Relaxed surfaces of TiCV2 (P4/nmm)

Miller indices refer to the conventional cell with roughly a = 3.0 Å, c = 10.6 Å. A slab's termination, or an adsorbate's site, needn't be the most stable one. Unless it was free, the lattice is the bulk crystal's, which may come from another functional.

A (001) slab (4 C, 4 Ti and 8 V atoms), relaxed in r2SCAN with the first 4 atoms held:
16
Lattice="4.3134 0 0 0 4.3267 0 0 0 23.1895" pbc="T T F"
V 3.235 0 10.24
V 1.078 2.163 10.24
V 1.078 0 11.662
V 3.235 2.163 11.662
V 3.235 0 7.361
V 1.078 2.163 7.361
V 1.078 0 8.786
V 3.235 2.163 8.786
C 1.078 0 13.654
Ti 3.235 0 13.713
Ti 1.078 2.163 13.713
C 3.235 2.163 13.654
Ti 1.078 0 15.762
Ti 3.235 2.163 15.762
C 3.235 0 15.858
C 1.078 2.163 15.858

A (110) slab (12 C, 12 Ti and 24 V atoms), relaxed in r2SCAN:
48
Lattice="4.3134 0 0 0 10.478 0 0 0 25.5167" pbc="T T F"
C 3.235 1.076 7.291
C 1.078 9.402 7.291
Ti 1.078 0.996 7.446
V 3.235 3.049 7.442
V 1.078 7.429 7.442
Ti 3.235 9.482 7.446
V 1.078 4.518 7.5
V 3.235 5.96 7.5
C 1.078 1.081 9.511
V 1.078 3.078 9.462
V 3.235 4.521 9.546
V 1.078 5.957 9.546
V 3.235 7.4 9.462
C 3.235 9.397 9.511
Ti 3.235 1.034 9.551
Ti 1.078 9.444 9.551
Ti 1.078 1.027 11.68
C 3.235 1.096 11.678
V 3.235 3.086 11.684
V 1.078 4.492 11.686
V 3.235 5.986 11.686
V 1.078 7.392 11.684
C 1.078 9.382 11.678
Ti 3.235 9.451 11.68
Ti 3.235 1.027 13.836
C 1.078 1.096 13.838
V 1.078 3.086 13.833
V 3.235 4.493 13.831
V 1.078 5.985 13.831
V 3.235 7.392 13.833
C 3.235 9.382 13.838
Ti 1.078 9.451 13.836
Ti 1.078 1.034 15.966
C 3.235 1.081 16.005
V 1.078 4.521 15.971
V 3.235 5.957 15.971
C 1.078 9.397 16.005
Ti 3.235 9.444 15.966
V 3.235 3.078 16.055
V 1.078 7.4 16.055
V 3.235 4.518 18.016
V 1.078 5.96 18.016
Ti 3.235 0.996 18.07
V 1.078 3.049 18.075
V 3.235 7.429 18.075
Ti 1.078 9.482 18.07
C 1.078 1.076 18.225
C 3.235 9.402 18.225

A (111) slab (20 C, 20 Ti and 40 V atoms), relaxed in r2SCAN:
80
Lattice="4.3134 0 0 0 21.398 0 0 0 25.59" pbc="T T F"
V 1.078 3.964 7.599
V 3.235 5.445 7.794
V 1.078 6.817 8.013
V 3.235 17.47 8.145
C 1.078 8.785 8.259
C 3.235 19.432 8.313
Ti 3.235 8.833 8.427
Ti 1.078 19.506 8.494
C 3.235 10.914 8.68
C 1.078 0.168 8.755
Ti 1.078 10.786 8.817
Ti 3.235 0.064 8.883
V 3.235 12.84 9.21
V 1.078 2.048 9.251
V 3.235 3.538 9.445
V 1.078 14.352 9.516
V 1.078 4.955 9.793
V 3.235 15.647 9.929
V 3.235 6.385 10.019
V 1.078 17.078 9.993
C 3.235 8.34 10.428
Ti 1.078 8.383 10.476
C 1.078 19.018 10.493
Ti 3.235 19.046 10.525
Ti 3.235 10.41 10.881
C 1.078 10.47 10.853
C 3.235 21.138 10.924
Ti 1.078 21.069 10.956
V 1.078 12.445 11.212
V 3.235 1.702 11.279
V 1.078 3.093 11.596
V 3.235 13.788 11.585
V 3.235 4.551 11.905
V 1.078 15.248 11.892
V 1.078 5.933 12.135
V 3.235 16.621 12.216
C 1.078 7.892 12.545
Ti 3.235 7.955 12.557
Ti 1.078 18.624 12.626
C 3.235 18.567 12.608
Ti 1.078 9.973 12.964
C 3.235 10.031 12.983
Ti 3.235 20.643 13.032
C 1.078 20.705 13.044
V 3.235 11.976 13.377
V 1.078 1.267 13.453
V 3.235 2.648 13.682
V 1.078 13.35 13.7
V 1.078 4.107 13.991
V 3.235 14.809 14.008
V 3.235 5.497 14.309
V 1.078 16.153 14.38
Ti 1.078 7.528 14.633
C 3.235 7.459 14.665
C 1.078 18.129 14.738
Ti 3.235 18.188 14.71
C 1.078 9.579 15.097
Ti 3.235 9.551 15.065
Ti 1.078 20.216 15.114
C 3.235 20.258 15.161
V 3.235 0.815 15.57
V 1.078 11.519 15.599
V 3.235 12.95 15.664
V 1.078 2.245 15.796
V 3.235 3.662 16.144
V 1.078 14.246 16.076
V 1.078 5.151 16.337
V 3.235 15.759 16.381
Ti 3.235 7.134 16.706
C 1.078 7.03 16.834
Ti 1.078 17.813 16.774
C 3.235 17.686 16.911
Ti 1.078 9.09 17.096
Ti 3.235 19.767 17.163
C 3.235 9.162 17.277
C 1.078 19.814 17.33
V 3.235 11.124 17.446
V 1.078 0.384 17.576
V 3.235 1.755 17.795
V 1.078 3.237 17.988

A (112) slab (12 C, 12 Ti and 24 V atoms), relaxed in r2SCAN:
48
Lattice="4.3134 0 0 0 11.3362 0 0 0 27.0514" pbc="T T F"
V 3.235 6.775 7.553
C 3.235 8.69 8.066
V 1.078 3.527 8.335
Ti 1.078 8.733 8.253
C 1.078 10.707 8.895
V 3.235 4.765 9.021
Ti 3.235 10.571 9.002
V 1.078 6.069 9.279
V 1.078 1.162 9.676
C 1.078 7.881 10.127
V 3.235 2.533 10.241
Ti 3.235 7.888 10.165
V 1.078 3.882 10.777
C 3.235 9.868 10.941
Ti 1.078 9.808 10.964
V 3.235 5.182 11.392
V 3.235 0.388 11.671
C 3.235 7.032 12.113
Ti 1.078 7.088 12.144
V 1.078 1.68 12.212
V 3.235 3.046 12.83
Ti 3.235 8.985 12.926
C 1.078 9.054 12.948
V 1.078 4.344 13.333
V 1.078 10.897 13.719
C 1.078 6.187 14.103
Ti 3.235 6.256 14.125
V 3.235 0.86 14.222
V 1.078 2.225 14.839
Ti 1.078 8.154 14.908
C 3.235 8.209 14.938
V 3.235 3.517 15.38
V 3.235 10.059 15.659
Ti 1.078 5.433 16.087
C 3.235 5.373 16.11
V 1.078 0.023 16.273
V 3.235 1.372 16.81
C 1.078 7.36 16.924
Ti 3.235 7.354 16.886
V 1.078 2.743 17.375
V 1.078 9.172 17.771
Ti 3.235 4.67 18.049
V 3.235 10.476 18.03
C 1.078 4.534 18.156
V 1.078 0.377 18.717
Ti 1.078 6.508 18.798
C 3.235 6.551 18.985
V 3.235 8.466 19.498
